Relaxed structures: phosphorene on MoSe2

In the stack, the two sheets are strained by up to about 3% to share a cell.

The stack (Mo10P24Se20), relaxed in r2SCAN+rVV10:
54
Lattice="5.6826 0 0 0.0925 16.2742 0 0 0 22.9269" pbc="T T F"
Se 3.789 -0.001 6.986
Se 0.959 1.627 6.986
Se 3.808 3.253 6.987
Se 0.976 4.881 6.986
Se 3.827 6.508 6.986
Se 0.994 8.135 6.987
Se 3.846 9.764 6.986
Se 1.013 11.39 6.986
Se 3.863 13.018 6.987
Se 1.032 14.645 6.987
Mo 5.682 0.003 8.658
Mo 2.848 1.627 8.662
Mo 5.7 3.254 8.659
Mo 2.867 4.884 8.66
Mo 5.717 6.509 8.661
Mo 2.888 8.138 8.657
Mo 5.737 9.767 8.661
Mo 2.903 11.391 8.66
Mo 5.754 13.019 8.661
Mo 2.924 14.648 8.66
Se 0.957 1.625 10.339
Se 3.808 3.255 10.331
Se 0.974 4.876 10.334
Se 3.825 6.513 10.337
Se 1 8.135 10.329
Se 3.846 9.762 10.335
Se 1.013 11.392 10.339
Se 3.861 13.014 10.332
Se 1.03 14.65 10.33
Se 3.888 16.271 10.335
P 2.802 0.427 13.849
P 2.563 2.63 13.844
P 4.721 3.134 13.845
P 4.475 5.336 13.846
P 2.85 8.561 13.839
P 2.61 10.766 13.842
P 4.763 11.277 13.841
P 0.743 16.188 13.843
P 0.944 5.856 13.85
P 0.693 8.057 13.857
P 4.521 13.482 13.852
P 0.993 13.982 13.851
P 5.645 0.426 15.92
P 5.408 2.626 15.921
P 1.874 3.141 15.921
P 1.635 5.339 15.923
P 3.782 5.853 15.922
P 3.543 8.051 15.918
P 5.692 8.566 15.93
P 5.454 10.765 15.919
P 1.919 11.277 15.921
P 1.681 13.476 15.926
P 3.829 13.99 15.928
P 3.59 16.187 15.923
